Relaxed structures: Fm-3m Pt(100) on R-3m NaRhO2(10-14)

5 cells of Pt(100) on 2 of NaRhO2(10-14), with [031] along [20-2-1]; the film is strained by +0.0% and −0.4% in the plane and +0.4% along its normal. The learned potential PET-MAD placed the film on the substrate, for up to three pairs of terminations. DFT then relaxed up to 6 Å on each side of the interface, with the rest of the substrate held and the rest of the film rigid, and the same atoms of each slab alone.

The interface (Na18O36Pt30Rh18), relaxed in r2SCAN+rVV10:
102
Lattice="0 6.1989 0 -6.2216 0 0 0 0 43.2" pbc="T T F"
O -4.672 1.681 6.697
O -1.561 1.681 6.697
Na -3.113 6.116 6.661
Na -0.003 6.116 6.661
Rh -3.118 2.977 6.825
Rh -0.007 2.977 6.825
O -4.673 4.363 6.914
O -1.562 4.363 6.914
O -3.113 3.203 8.812
O -0.002 3.203 8.812
Na -4.669 1.426 8.966
Na -1.558 1.426 8.966
Rh -4.669 4.56 8.971
Rh -1.559 4.56 8.971
O -3.114 5.905 9.095
O -0.003 5.905 9.095
O -4.667 4.761 11.047
O -1.556 4.761 11.047
Na -3.111 3.026 11.167
Na -0.001 3.026 11.167
Rh -3.112 6.125 11.157
Rh -0.001 6.125 11.157
O -4.666 1.29 11.283
O -1.555 1.29 11.283
O -3.111 0.134 13.207
O 0 0.134 13.207
Rh -4.666 1.493 13.342
Rh -1.555 1.493 13.342
Na -4.666 4.592 13.342
Na -1.555 4.592 13.342
O -3.111 2.852 13.478
O 0 2.852 13.478
O -4.666 1.695 15.402
O -1.555 1.695 15.402
Rh -3.111 3.054 15.538
Rh 0 3.054 15.538
Na -3.111 6.153 15.538
Na 0 6.153 15.538
O -4.666 4.413 15.674
O -1.555 4.413 15.674
O -3.111 3.256 17.598
O 0 3.256 17.598
Na -4.666 1.516 17.734
Na -1.555 1.516 17.734
Rh -4.666 4.615 17.734
Rh -1.555 4.615 17.734
O -3.111 5.974 17.869
O 0 5.974 17.869
O -4.666 4.812 19.792
O -1.556 4.814 19.792
Na -3.109 3.069 19.932
Na -0.002 3.07 19.919
Rh -3.112 6.17 19.926
Rh -0.001 6.171 19.922
O -4.664 1.326 20.042
O -1.558 1.324 20.034
O -3.115 0.179 21.995
O -0.001 0.185 21.979
Rh -4.671 1.545 22.114
Rh -1.557 1.546 22.107
Na -4.67 4.616 22.137
O -0.001 2.9 22.24
Na -1.56 4.624 22.161
O -3.111 2.892 22.305
O -4.697 1.688 24.124
O -1.55 1.699 24.102
Na -0.035 6.174 24.32
Rh -0.022 3.011 24.411
Na -3.177 6.152 24.381
Rh -3.122 2.965 24.452
O -1.579 4.371 24.63
O -4.653 4.267 24.67
Pt -1.523 5.208 26.634
Pt -4.061 4.048 26.693
Pt -2.805 1.506 26.818
Pt -0.305 2.721 26.886
Pt -5.303 0.304 26.957
Pt -1.009 0.827 28.748
Pt -2.246 3.4 28.726
Pt -4.672 2.149 28.806
Pt -5.943 4.585 28.773
Pt -3.438 5.828 28.766
Pt -5.341 0.253 30.72
Pt -2.834 1.493 30.723
Pt -0.368 2.727 30.7
Pt -4.088 3.974 30.739
Pt -1.602 5.201 30.729
Pt -0.978 0.87 32.681
Pt -4.711 2.11 32.681
Pt -2.222 3.35 32.681
Pt -5.955 4.589 32.681
Pt -3.466 5.829 32.681
Pt -5.333 0.249 34.648
Pt -2.844 1.489 34.648
Pt -0.355 2.729 34.648
Pt -4.088 3.969 34.648
Pt -1.6 5.208 34.648
Pt -0.979 0.87 36.567
Pt -4.712 2.11 36.567
Pt -2.223 3.35 36.567
Pt -5.956 4.59 36.567
Pt -3.468 5.83 36.567

The strained slab of Fm-3m Pt(100) alone (Pt30), relaxed in r2SCAN+rVV10:
30
Lattice="0 6.1989 0 -6.2216 0 0 0 0 23.04" pbc="T T F"
Pt -5.346 0.224 6.673
Pt -2.857 1.464 6.673
Pt -0.368 2.704 6.673
Pt -4.102 3.943 6.673
Pt -1.613 5.183 6.673
Pt -0.991 0.844 8.585
Pt -4.724 2.084 8.585
Pt -2.235 3.323 8.585
Pt -5.968 4.563 8.585
Pt -3.479 5.803 8.585
Pt -5.346 0.224 10.538
Pt -2.857 1.464 10.538
Pt -0.368 2.703 10.538
Pt -4.101 3.943 10.538
Pt -1.613 5.183 10.538
Pt -0.99 0.844 12.5
Pt -4.723 2.083 12.5
Pt -2.234 3.323 12.5
Pt -5.967 4.563 12.5
Pt -3.479 5.803 12.5
Pt -5.345 0.223 14.468
Pt -2.856 1.463 14.468
Pt -0.367 2.703 14.468
Pt -4.1 3.942 14.468
Pt -1.612 5.182 14.468
Pt -0.991 0.844 16.386
Pt -4.724 2.084 16.386
Pt -2.236 3.324 16.386
Pt -5.968 4.563 16.386
Pt -3.48 5.803 16.386
